Relaxed structures: Ag(001) on Li2O(111) (antifluorite structure)

The metal film is strained to fit the substrate, and the learned potential PET-MAD placed it. DFT then relaxed the substrate's upper half and the film's two nearest planes, with the rest of the film rigid.

The substrate's slab alone (56 Li and 28 O atoms), relaxed in r2SCAN+rVV10:
84
Lattice="4.8386 2.7936 0 -8.0644 8.3807 0 0 0 28.8912" pbc="T T F"
Li -0.005 1.859 5.5
Li 3.221 1.859 5.5
Li -1.618 4.652 5.5
Li 1.608 4.652 5.5
Li -6.456 7.446 5.5
Li -3.231 7.446 5.5
Li -0.005 7.446 5.5
O -3.229 3.721 6.133
O -0.003 3.721 6.133
O 3.222 3.721 6.133
O -4.842 6.515 6.133
O -1.616 6.515 6.133
O -6.455 9.309 6.133
O -3.229 9.309 6.133
Li -1.617 2.791 6.797
Li 1.608 2.791 6.797
Li 4.834 2.791 6.797
Li -3.23 5.585 6.797
Li -0.005 5.585 6.797
Li -4.843 8.379 6.797
Li -1.618 8.378 6.797
Li -3.226 3.723 8.118
Li 0 3.723 8.118
Li 3.226 3.723 8.118
Li -4.839 6.516 8.118
Li -1.613 6.516 8.118
Li -6.452 9.31 8.118
Li -3.226 9.31 8.118
O 0.002 0 8.782
O -1.611 2.794 8.782
O 1.615 2.794 8.782
O -3.224 5.588 8.782
O 0.002 5.588 8.782
O -4.837 8.381 8.782
O -1.611 8.381 8.782
Li 0 1.862 9.442
Li 3.226 1.862 9.442
Li -1.613 4.656 9.442
Li 1.613 4.656 9.442
Li -6.451 7.45 9.442
Li -3.226 7.45 9.442
Li 0 7.45 9.442
Li 0 0 10.759
Li -1.613 2.794 10.759
Li 1.613 2.794 10.759
Li -3.226 5.587 10.759
Li 0 5.587 10.759
Li -4.839 8.381 10.759
Li -1.613 8.381 10.759
O 0.002 1.862 11.419
O 3.228 1.862 11.419
O -1.611 4.656 11.419
O 1.615 4.656 11.419
O -6.449 7.45 11.419
O -3.223 7.45 11.419
O 0.002 7.45 11.419
Li 1.614 0.933 12.083
Li -3.225 3.727 12.083
Li 0.001 3.727 12.083
Li 3.227 3.727 12.083
Li -4.838 6.521 12.083
Li -1.612 6.521 12.083
Li -3.225 9.314 12.083
Li -0.002 1.864 13.407
Li 3.224 1.864 13.407
Li -1.615 4.658 13.407
Li 1.611 4.658 13.407
Li -6.454 7.452 13.407
Li -3.228 7.452 13.407
Li -0.002 7.452 13.407
O 1.613 0.936 14.068
O -3.226 3.729 14.068
O 0 3.729 14.068
O 3.226 3.729 14.068
O -4.839 6.523 14.068
O -1.613 6.523 14.068
O -3.226 9.316 14.068
Li 0 0.003 14.705
Li -1.613 2.797 14.705
Li 1.613 2.797 14.705
Li -3.226 5.59 14.705
Li 0 5.59 14.705
Li -4.839 8.384 14.705
Li -1.613 8.384 14.705

The strained film alone (32 Ag atoms), relaxed in r2SCAN+rVV10:
32
Lattice="4.8386 2.7936 0 -8.0644 8.3807 0 0 0 28.8912" pbc="T T F"
Ag 1.099 0.817 16.36
Ag 3.518 2.214 16.36
Ag -0.313 3.262 16.36
Ag -4.143 4.309 16.36
Ag 2.107 4.659 16.36
Ag -1.724 5.706 16.36
Ag -5.554 6.754 16.36
Ag -3.135 8.151 16.36
Ag -0.815 1.341 18.47
Ag 1.604 2.738 18.47
Ag -2.227 3.786 18.47
Ag 0.193 5.183 18.47
Ag -3.638 6.23 18.47
Ag -1.219 7.627 18.47
Ag -5.049 8.675 18.47
Ag -2.63 10.071 18.47
Ag 1.102 0.818 20.627
Ag 3.521 2.215 20.627
Ag -0.309 3.262 20.627
Ag -4.14 4.31 20.627
Ag 2.11 4.659 20.627
Ag -1.721 5.707 20.627
Ag -5.551 6.754 20.627
Ag -3.132 8.151 20.627
Ag -0.813 1.341 22.665
Ag 1.606 2.738 22.665
Ag -2.225 3.786 22.665
Ag 0.195 5.183 22.665
Ag -3.636 6.23 22.665
Ag -1.217 7.627 22.665
Ag -5.047 8.675 22.665
Ag -2.628 10.071 22.665
